Relaxed structures from a DFT study of the Si vacancy on Si-terminated C40 TaSi2(10-11)

They can include metastable forms and reference structures, such as a clean host or a free molecule. Learned potentials proposed many of the starting structures, and made any amorphous part.

A slab (Si50Ta21), relaxed in r2SCAN with the first 33 atoms held:
71
Lattice="7.1649 -7.7528 0 7.1649 7.7528 0 0 0 24" pbc="T T F"
Ta 8.359 -5.366 6.5
Si 1.253 -0.216 6.529
Si 6.03 -0.216 6.529
Si 10.806 -0.216 6.529
Ta 5.971 2.387 6.5
Ta 10.747 2.387 6.5
Si 7.165 -3.113 7.025
Si 4.777 4.639 7.025
Si 9.553 4.639 7.025
Si 3.523 -0.915 7.637
Si 8.3 -0.915 7.637
Si 13.076 -0.915 7.637
Si 5.912 -6.12 7.695
Si 3.523 1.633 7.695
Si 8.3 1.633 7.695
Si 4.777 -3.922 8.307
Si 9.553 -3.922 8.307
Si 7.165 3.831 8.307
Ta 5.971 -1.669 8.832
Ta 10.747 -1.669 8.832
Si 1.253 0.933 8.803
Si 6.03 0.933 8.803
Si 10.806 0.933 8.803
Ta 8.359 6.084 8.832
Ta 7.165 -4.621 9.415
Ta 4.777 3.132 9.415
Ta 9.553 3.132 9.415
Si 3.642 -2.423 10.027
Si 8.418 -2.423 10.027
Ta 3.583 0.179 9.999
Ta 8.359 0.179 9.999
Ta 13.136 0.179 9.999
Si 6.03 5.33 10.027
Si 2.385 2.428 10.504
Si 11.932 2.441 10.509
Si 7.152 2.457 10.498
Si 10.68 -3.141 11.136
Si 5.904 -3.122 11.16
Si 1.153 -0.59 11.211
Si 5.922 -0.609 11.229
Si 10.682 -0.597 11.204
Si 8.303 4.615 11.155
Si 7.153 -6.123 11.815
Si 4.782 1.644 11.839
Si 9.527 1.622 11.853
Ta 8.341 -3.88 12.26
Ta 10.725 3.839 12.329
Ta 5.965 3.899 12.331
Si 6.04 6.51 12.254
Si 3.666 -1.279 12.441
Si 8.432 -1.279 12.386
Ta 2.349 0.976 12.944
Ta 7.165 0.961 12.858
Ta 11.939 0.966 12.883
Si 3.532 3.165 13.418
Si 6.046 -4.572 13.457
Ta 10.826 -2.06 13.472
Ta 6.034 -2.003 13.533
Ta 8.413 5.72 13.469
Si 8.228 3.175 13.577
Si 7.187 -7.507 14.015
Si 9.68 0.213 14.022
Si 4.707 0.368 14.025
Si 6.038 5.68 14.522
Si 8.261 -5.083 14.665
Si 8.548 -2.712 14.678
Si 3.65 -2.636 14.667
Si 10.963 2.563 14.759
Si 6.614 -0.067 15.226
Si 8.342 1.54 15.387
Si 6.029 -5.979 15.488

A slab (Si50Ta21), relaxed in r2SCAN with the first 33 atoms held:
71
Lattice="7.1649 -7.7528 0 7.1649 7.7528 0 0 0 24" pbc="T T F"
Ta 8.359 -5.366 6.5
Si 1.253 -0.216 6.529
Si 6.03 -0.216 6.529
Si 10.806 -0.216 6.529
Ta 5.971 2.387 6.5
Ta 10.747 2.387 6.5
Si 7.165 -3.113 7.025
Si 4.777 4.639 7.025
Si 9.553 4.639 7.025
Si 3.523 -0.915 7.637
Si 8.3 -0.915 7.637
Si 13.076 -0.915 7.637
Si 5.912 -6.12 7.695
Si 3.523 1.633 7.695
Si 8.3 1.633 7.695
Si 4.777 -3.922 8.307
Si 9.553 -3.922 8.307
Si 7.165 3.831 8.307
Ta 5.971 -1.669 8.832
Ta 10.747 -1.669 8.832
Si 1.253 0.933 8.803
Si 6.03 0.933 8.803
Si 10.806 0.933 8.803
Ta 8.359 6.084 8.832
Ta 7.165 -4.621 9.415
Ta 4.777 3.132 9.415
Ta 9.553 3.132 9.415
Si 3.642 -2.423 10.027
Si 8.418 -2.423 10.027
Ta 3.583 0.179 9.999
Ta 8.359 0.179 9.999
Ta 13.136 0.179 9.999
Si 6.03 5.33 10.027
Si 2.383 2.445 10.502
Si 7.162 2.436 10.494
Si 11.94 2.426 10.518
Si 10.698 -3.124 11.146
Si 8.301 4.638 11.135
Si 5.914 -3.155 11.163
Si 1.116 -0.588 11.211
Si 5.908 -0.615 11.221
Si 10.689 -0.588 11.232
Si 4.771 1.609 11.832
Si 9.53 1.608 11.849
Si 7.126 -6.114 11.86
Ta 10.714 3.867 12.246
Ta 8.387 -3.909 12.324
Ta 6.002 3.849 12.294
Si 3.627 -1.299 12.408
Si 8.398 -1.282 12.398
Si 6.009 6.478 12.424
Ta 2.395 0.956 12.889
Ta 7.136 0.975 12.914
Ta 11.905 0.979 12.971
Si 3.642 3.175 13.436
Si 8.425 3.191 13.436
Si 5.905 -4.576 13.544
Ta 6.008 -2.065 13.489
Ta 10.78 -2.033 13.484
Ta 8.391 5.749 13.458
Si 7.241 -7.422 14.017
Si 4.803 0.198 14.012
Si 9.539 0.214 14.058
Si 3.643 -2.648 14.666
Si 8.402 -2.608 14.655
Si 5.957 2.633 14.723
Si 10.633 2.677 14.664
Si 6.029 5.171 14.651
Si 8.508 -5.206 14.787
Si 3.65 1.764 15.42
Si 8.312 1.799 15.415

A slab (Si50Ta21), relaxed in r2SCAN with the first 33 atoms held:
71
Lattice="7.1649 -7.7528 0 7.1649 7.7528 0 0 0 24" pbc="T T F"
Ta 8.359 -5.366 6.5
Si 1.253 -0.216 6.529
Si 6.03 -0.216 6.529
Si 10.806 -0.216 6.529
Ta 5.971 2.387 6.5
Ta 10.747 2.387 6.5
Si 7.165 -3.113 7.025
Si 4.777 4.639 7.025
Si 9.553 4.639 7.025
Si 3.523 -0.915 7.637
Si 8.3 -0.915 7.637
Si 13.076 -0.915 7.637
Si 5.912 -6.12 7.695
Si 3.523 1.633 7.695
Si 8.3 1.633 7.695
Si 4.777 -3.922 8.307
Si 9.553 -3.922 8.307
Si 7.165 3.831 8.307
Ta 5.971 -1.669 8.832
Ta 10.747 -1.669 8.832
Si 1.253 0.933 8.803
Si 6.03 0.933 8.803
Si 10.806 0.933 8.803
Ta 8.359 6.084 8.832
Ta 7.165 -4.621 9.415
Ta 4.777 3.132 9.415
Ta 9.553 3.132 9.415
Si 3.642 -2.423 10.027
Si 8.418 -2.423 10.027
Ta 3.583 0.179 9.999
Ta 8.359 0.179 9.999
Ta 13.136 0.179 9.999
Si 6.03 5.33 10.027
Si 2.371 2.443 10.525
Si 7.154 2.439 10.499
Si 11.938 2.438 10.495
Si 5.919 -3.13 11.136
Si 8.309 4.635 11.145
Si 10.705 -3.134 11.152
Si 1.13 -0.59 11.222
Si 5.899 -0.585 11.207
Si 10.69 -0.593 11.199
Si 9.526 1.631 11.824
Si 7.169 -6.125 11.906
Si 4.734 1.618 11.872
Ta 8.376 -3.843 12.334
Si 8.406 -1.234 12.251
Ta 5.989 3.845 12.309
Ta 10.78 3.836 12.315
Si 3.626 -1.285 12.408
Si 6.007 6.474 12.407
Ta 2.381 0.932 12.945
Ta 7.15 0.982 12.908
Ta 11.893 0.96 12.906
Si 8.405 3.203 13.433
Si 6.036 -4.598 13.484
Ta 6.032 -2.036 13.451
Ta 10.764 -2.029 13.458
Ta 8.389 5.733 13.483
Si 3.547 3.159 13.55
Si 9.549 0.261 14.022
Si 7.093 -7.546 14.077
Si 4.837 0.202 14.054
Si 8.395 -2.051 14.52
Si 3.635 -2.609 14.648
Si 5.848 2.575 14.742
Si 10.701 2.568 14.75
Si 6.015 5.127 14.655
Si 5.775 -6.013 15.394
Si 3.618 1.685 15.45
Si 8.319 1.825 15.396

A slab (Si50Ta21), relaxed in r2SCAN with the first 33 atoms held:
71
Lattice="7.1649 -7.7528 0 7.1649 7.7528 0 0 0 24" pbc="T T F"
Ta 8.359 -5.366 6.5
Si 1.253 -0.216 6.529
Si 6.03 -0.216 6.529
Si 10.806 -0.216 6.529
Ta 5.971 2.387 6.5
Ta 10.747 2.387 6.5
Si 7.165 -3.113 7.025
Si 4.777 4.639 7.025
Si 9.553 4.639 7.025
Si 3.523 -0.915 7.637
Si 8.3 -0.915 7.637
Si 13.076 -0.915 7.637
Si 5.912 -6.12 7.695
Si 3.523 1.633 7.695
Si 8.3 1.633 7.695
Si 4.777 -3.922 8.307
Si 9.553 -3.922 8.307
Si 7.165 3.831 8.307
Ta 5.971 -1.669 8.832
Ta 10.747 -1.669 8.832
Si 1.253 0.933 8.803
Si 6.03 0.933 8.803
Si 10.806 0.933 8.803
Ta 8.359 6.084 8.832
Ta 7.165 -4.621 9.415
Ta 4.777 3.132 9.415
Ta 9.553 3.132 9.415
Si 3.642 -2.423 10.027
Si 8.418 -2.423 10.027
Ta 3.583 0.179 9.999
Ta 8.359 0.179 9.999
Ta 13.136 0.179 9.999
Si 6.03 5.33 10.027
Si 2.386 2.424 10.519
Si 7.154 2.446 10.514
Si 11.947 2.438 10.489
Si 5.922 -3.099 11.118
Si 8.296 4.631 11.143
Si 10.681 -3.158 11.15
Si 1.139 -0.589 11.232
Si 5.901 -0.571 11.219
Si 10.691 -0.627 11.216
Si 7.15 -6.136 11.83
Si 9.573 1.581 11.799
Si 4.741 1.641 11.899
Ta 8.33 -3.877 12.243
Ta 3.643 -3.904 12.306
Si 6.013 6.482 12.335
Si 3.602 -1.288 12.39
Si 8.387 -1.28 12.405
Ta 5.992 3.866 12.357
Ta 7.15 0.981 12.941
Ta 11.927 0.975 12.898
Ta 2.344 0.967 12.981
Si 8.559 3.141 13.349
Si 6.055 -4.567 13.432
Ta 10.78 -2.064 13.471
Ta 6.008 -2.02 13.457
Si 3.491 3.174 13.499
Ta 8.361 5.694 13.498
Si 4.738 0.187 13.981
Si 9.596 0.198 13.977
Si 7.136 -7.549 14.051
Si 3.632 -2.554 14.643
Si 8.268 -5.066 14.671
Si 8.425 -2.655 14.666
Si 10.807 2.627 14.72
Si 5.965 5.466 14.689
Si 6.815 3.243 14.91
Si 5.942 -5.942 15.426
Si 8.619 1.773 15.507

A slab (Si50Ta21), relaxed in r2SCAN with the first 33 atoms held:
71
Lattice="7.1649 -7.7528 0 7.1649 7.7528 0 0 0 24" pbc="T T F"
Ta 8.359 -5.366 6.5
Si 1.253 -0.216 6.529
Si 6.03 -0.216 6.529
Si 10.806 -0.216 6.529
Ta 5.971 2.387 6.5
Ta 10.747 2.387 6.5
Si 7.165 -3.113 7.025
Si 4.777 4.639 7.025
Si 9.553 4.639 7.025
Si 3.523 -0.915 7.637
Si 8.3 -0.915 7.637
Si 13.076 -0.915 7.637
Si 5.912 -6.12 7.695
Si 3.523 1.633 7.695
Si 8.3 1.633 7.695
Si 4.777 -3.922 8.307
Si 9.553 -3.922 8.307
Si 7.165 3.831 8.307
Ta 5.971 -1.669 8.832
Ta 10.747 -1.669 8.832
Si 1.253 0.933 8.803
Si 6.03 0.933 8.803
Si 10.806 0.933 8.803
Ta 8.359 6.084 8.832
Ta 7.165 -4.621 9.415
Ta 4.777 3.132 9.415
Ta 9.553 3.132 9.415
Si 3.642 -2.423 10.027
Si 8.418 -2.423 10.027
Ta 3.583 0.179 9.999
Ta 8.359 0.179 9.999
Ta 13.136 0.179 9.999
Si 6.03 5.33 10.027
Si 2.385 2.436 10.495
Si 7.164 2.426 10.518
Si 11.937 2.445 10.502
Si 5.922 -3.124 11.146
Si 10.689 -3.114 11.135
Si 1.131 -0.616 11.221
Si 5.913 -0.588 11.232
Si 10.67 -0.588 11.211
Si 8.303 4.597 11.164
Si 7.159 -6.144 11.832
Si 4.753 1.608 11.848
Si 9.514 1.639 11.859
Ta 5.938 3.867 12.247
Ta 3.612 -3.909 12.324
Ta 8.391 -3.904 12.294
Si 3.621 -1.282 12.398
Si 8.397 -1.275 12.423
Si 6.015 6.454 12.408
Ta 2.36 0.975 12.913
Ta 11.948 0.957 12.888
Ta 7.128 0.979 12.971
Si 6.03 -4.576 13.436
Si 3.648 3.191 13.435
Ta 6.004 -2.033 13.484
Ta 10.779 -2.004 13.458
Si 8.294 3.177 13.544
Ta 8.396 5.688 13.489
Si 7.192 -7.554 14.012
Si 9.63 0.331 14.017
Si 4.763 0.213 14.057
Si 8.347 -5.121 14.722
Si 3.626 -2.61 14.656
Si 8.418 -2.58 14.65
Si 5.856 2.678 14.664
Si 6.031 5.106 14.667
Si 10.895 2.547 14.786
Si 6.038 -5.99 15.419
Si 3.537 1.798 15.414

A slab (Si50Ta21), relaxed in r2SCAN with the first 33 atoms held:
71
Lattice="7.1649 -7.7528 0 7.1649 7.7528 0 0 0 24" pbc="T T F"
Ta 8.359 -5.366 6.5
Si 1.253 -0.216 6.529
Si 6.03 -0.216 6.529
Si 10.806 -0.216 6.529
Ta 5.971 2.387 6.5
Ta 10.747 2.387 6.5
Si 7.165 -3.113 7.025
Si 4.777 4.639 7.025
Si 9.553 4.639 7.025
Si 3.523 -0.915 7.637
Si 8.3 -0.915 7.637
Si 13.076 -0.915 7.637
Si 5.912 -6.12 7.695
Si 3.523 1.633 7.695
Si 8.3 1.633 7.695
Si 4.777 -3.922 8.307
Si 9.553 -3.922 8.307
Si 7.165 3.831 8.307
Ta 5.971 -1.669 8.832
Ta 10.747 -1.669 8.832
Si 1.253 0.933 8.803
Si 6.03 0.933 8.803
Si 10.806 0.933 8.803
Ta 8.359 6.084 8.832
Ta 7.165 -4.621 9.415
Ta 4.777 3.132 9.415
Ta 9.553 3.132 9.415
Si 3.642 -2.423 10.027
Si 8.418 -2.423 10.027
Ta 3.583 0.179 9.999
Ta 8.359 0.179 9.999
Ta 13.136 0.179 9.999
Si 6.03 5.33 10.027
Si 2.39 2.44 10.495
Si 7.146 2.448 10.518
Si 11.938 2.434 10.503
Si 5.928 -3.129 11.141
Si 10.699 -3.12 11.126
Si 8.315 4.641 11.131
Si 1.132 -0.58 11.214
Si 5.891 -0.598 11.202
Si 10.689 -0.582 11.205
Si 4.778 1.641 11.845
Si 9.532 1.615 11.845
Si 7.143 -6.143 11.851
Ta 8.403 -3.912 12.306
Ta 10.764 3.856 12.306
Si 3.625 -1.267 12.398
Si 8.405 -1.295 12.388
Ta 6.011 3.886 12.373
Si 6.007 6.463 12.511
Ta 7.152 0.916 12.888
Ta 2.388 1 12.922
Ta 11.913 0.984 12.929
Si 6.032 -4.566 13.45
Ta 10.724 -2.008 13.404
Ta 8.434 5.731 13.443
Ta 5.993 -2.019 13.466
Si 3.673 3.228 13.497
Si 8.371 3.178 13.456
Si 7.202 -7.515 14.045
Si 4.795 0.232 14.046
Si 9.552 0.199 14.052
Si 8.39 -2.596 14.641
Si 8.296 -5.136 14.737
Si 3.627 -2.595 14.662
Si 6.017 2.502 14.683
Si 10.716 2.627 14.762
Si 5.974 -5.964 15.444
Si 3.549 1.794 15.419
Si 8.323 1.767 15.396

A slab (Si50Ta21), relaxed in r2SCAN with the first 33 atoms held:
71
Lattice="7.1649 -7.7528 0 7.1649 7.7528 0 0 0 24" pbc="T T F"
Ta 8.359 -5.366 6.5
Si 1.253 -0.216 6.529
Si 6.03 -0.216 6.529
Si 10.806 -0.216 6.529
Ta 5.971 2.387 6.5
Ta 10.747 2.387 6.5
Si 7.165 -3.113 7.025
Si 4.777 4.639 7.025
Si 9.553 4.639 7.025
Si 3.523 -0.915 7.637
Si 8.3 -0.915 7.637
Si 13.076 -0.915 7.637
Si 5.912 -6.12 7.695
Si 3.523 1.633 7.695
Si 8.3 1.633 7.695
Si 4.777 -3.922 8.307
Si 9.553 -3.922 8.307
Si 7.165 3.831 8.307
Ta 5.971 -1.669 8.832
Ta 10.747 -1.669 8.832
Si 1.253 0.933 8.803
Si 6.03 0.933 8.803
Si 10.806 0.933 8.803
Ta 8.359 6.084 8.832
Ta 7.165 -4.621 9.415
Ta 4.777 3.132 9.415
Ta 9.553 3.132 9.415
Si 3.642 -2.423 10.027
Si 8.418 -2.423 10.027
Ta 3.583 0.179 9.999
Ta 8.359 0.179 9.999
Ta 13.136 0.179 9.999
Si 6.03 5.33 10.027
Si 2.391 2.436 10.494
Si 7.15 2.442 10.536
Si 11.938 2.441 10.5
Si 5.928 -3.12 11.137
Si 10.686 -3.119 11.125
Si 1.137 -0.589 11.212
Si 5.906 -0.585 11.217
Si 10.686 -0.593 11.19
Si 8.298 4.614 11.159
Si 7.16 -6.144 11.83
Si 4.763 1.633 11.848
Si 9.555 1.596 11.812
Ta 8.389 -3.904 12.283
Ta 10.764 3.846 12.328
Si 3.631 -1.28 12.376
Si 8.407 -1.287 12.402
Ta 5.965 3.896 12.351
Si 6.008 6.458 12.444
Ta 7.145 0.934 12.932
Ta 2.383 0.996 12.929
Ta 11.944 0.954 12.892
Si 6.029 -4.582 13.436
Ta 10.717 -1.98 13.396
Ta 6.011 -2.041 13.466
Si 8.437 3.093 13.507
Si 3.637 3.231 13.474
Ta 8.437 5.699 13.495
Si 7.208 -7.53 13.994
Si 9.603 0.348 14.013
Si 4.771 0.159 14.057
Si 5.757 2.48 14.6
Si 8.3 -5.098 14.723
Si 3.661 -2.612 14.651
Si 8.403 -2.598 14.653
Si 10.847 2.55 14.769
Si 6.988 4.364 15.007
Si 6.02 -5.992 15.425
Si 3.515 1.746 15.447
